Relaxed crystal structures

Pb3Sb2 (R-3m), relaxed in r2SCAN+rVV10:
{"group": "R-3m", "cell": {"a": 4.542, "c": 27.279}, "sites": [["Pb", "3a", 0, 0, 0], ["Pb", "6c", 0, 0, 0.2085], ["Sb", "6c", 0, 0, 0.4016]]}

Sn3Sb2 (R-3m), relaxed in r2SCAN+rVV10:
{"group": "R-3m", "cell": {"a": 4.326, "c": 26.822}, "sites": [["Sn", "3a", 0, 0, 0], ["Sn", "6c", 0, 0, 0.2039], ["Sb", "6c", 0, 0, 0.402]]}

Pb3Bi2 (R-3m), relaxed in r2SCAN+rVV10:
{"group": "R-3m", "cell": {"a": 3.49, "c": 43.393}, "sites": [["Pb", "3a", 0, 0, 0], ["Pb", "6c", 0, 0, 0.1334], ["Bi", "6c", 0, 0, 0.2656]]}

Mo3Tc2 (R-3m), relaxed in r2SCAN+rVV10:
{"group": "R-3m", "cell": {"a": 4.394, "c": 13.476}, "sites": [["Mo", "3a", 0, 0, 0], ["Mo", "6c", 0, 0, 0.195], ["Tc", "6c", 0, 0, 0.3964]]}

Ti2Ta3 (R-3m), relaxed in r2SCAN+rVV10:
{"group": "R-3m", "cell": {"a": 4.624, "c": 14.299}, "sites": [["Ta", "3a", 0, 0, 0], ["Ti", "6c", 0, 0, 0.2018], ["Ta", "6c", 0, 0, 0.4021]]}

Pb4Bi (R-3m), relaxed in r2SCAN+rVV10:
{"group": "R-3m", "cell": {"a": 3.521, "c": 42.742}, "sites": [["Bi", "3a", 0, 0, 0], ["Pb", "6c", 0, 0, 0.1996], ["Pb", "6c", 0, 0, 0.4001]]}

La4Th (R-3m), relaxed in r2SCAN+rVV10:
{"group": "R-3m", "cell": {"a": 3.633, "c": 45.37}, "sites": [["Th", "3a", 0, 0, 0], ["La", "6c", 0, 0, 0.1992], ["La", "6c", 0, 0, 0.3967]]}

La3Th2 (R-3m), relaxed in r2SCAN+rVV10:
{"group": "R-3m", "cell": {"a": 3.594, "c": 44.935}, "sites": [["La", "3a", 0, 0, 0], ["La", "6c", 0, 0, 0.2038], ["Th", "6c", 0, 0, 0.3989]]}

La4Lu (R-3m), relaxed in r2SCAN+rVV10:
{"group": "R-3m", "cell": {"a": 3.7, "c": 44.757}, "sites": [["Lu", "3a", 0, 0, 0], ["La", "6c", 0, 0, 0.2012], ["La", "6c", 0, 0, 0.397]]}

La4Ac (R-3m), relaxed in r2SCAN+rVV10:
{"group": "R-3m", "cell": {"a": 3.774, "c": 45.668}, "sites": [["Ac", "3a", 0, 0, 0], ["La", "6c", 0, 0, 0.1994], ["La", "6c", 0, 0, 0.4019]]}

La4Yb (R-3m), relaxed in LDA:
{"group": "R-3m", "cell": {"a": 3.564, "c": 43.146}, "sites": [["Yb", "3a", 0, 0, 0], ["La", "6c", 0, 0, 0.2004], ["La", "6c", 0, 0, 0.3995]]}

La (R-3m), relaxed in LDA:
{"group": "R-3m", "cell": {"a": 3.586, "c": 43.242}, "sites": [["La", "3a", 0, 0, 0], ["La", "6c", 0, 0, 0.1339], ["La", "6c", 0, 0, 0.3998]]}

La3Ac2 (R-3m), relaxed in r2SCAN+rVV10:
{"group": "R-3m", "cell": {"a": 3.842, "c": 46.318}, "sites": [["La", "3a", 0, 0, 0], ["Ac", "6c", 0, 0, 0.202], ["La", "6c", 0, 0, 0.3974]]}

La4Ac (Cmcm), relaxed in r2SCAN+rVV10:
{"group": "Cmcm", "cell": {"a": 19.016, "b": 6.553, "c": 12.119}, "sites": [["Ac", "4a", 0, 0, 0], ["Ac", "4c", 0, 0.3507, 0.25], ["La", "8e", 0.2042, 0, 0], ["La", "8e", 0.3951, 0, 0], ["La", "8g", 0.201, 0.3301, 0.25], ["La", "8g", 0.3954, 0.3363, 0.25]]}

La4Th (R-3m), relaxed in r2SCAN:
{"group": "R-3m", "cell": {"a": 3.669, "c": 45.977}, "sites": [["Th", "3a", 0, 0, 0], ["La", "6c", 0, 0, 0.1991], ["La", "6c", 0, 0, 0.3962]]}

La4Th (I4/m), relaxed in r2SCAN+rVV10:
{"group": "I4/m", "cell": {"a": 8.148, "c": 5.198}, "sites": [["Th", "2a", 0, 0, 0], ["La", "8h", 0.2125, 0.3937, 0]]}

La4Th (I4/mmm), relaxed in r2SCAN+rVV10:
{"group": "I4/mmm", "cell": {"a": 3.616, "c": 26.639}, "sites": [["Th", "2a", 0, 0, 0], ["La", "4e", 0, 0, 0.2019], ["La", "4e", 0, 0, 0.4079]]}
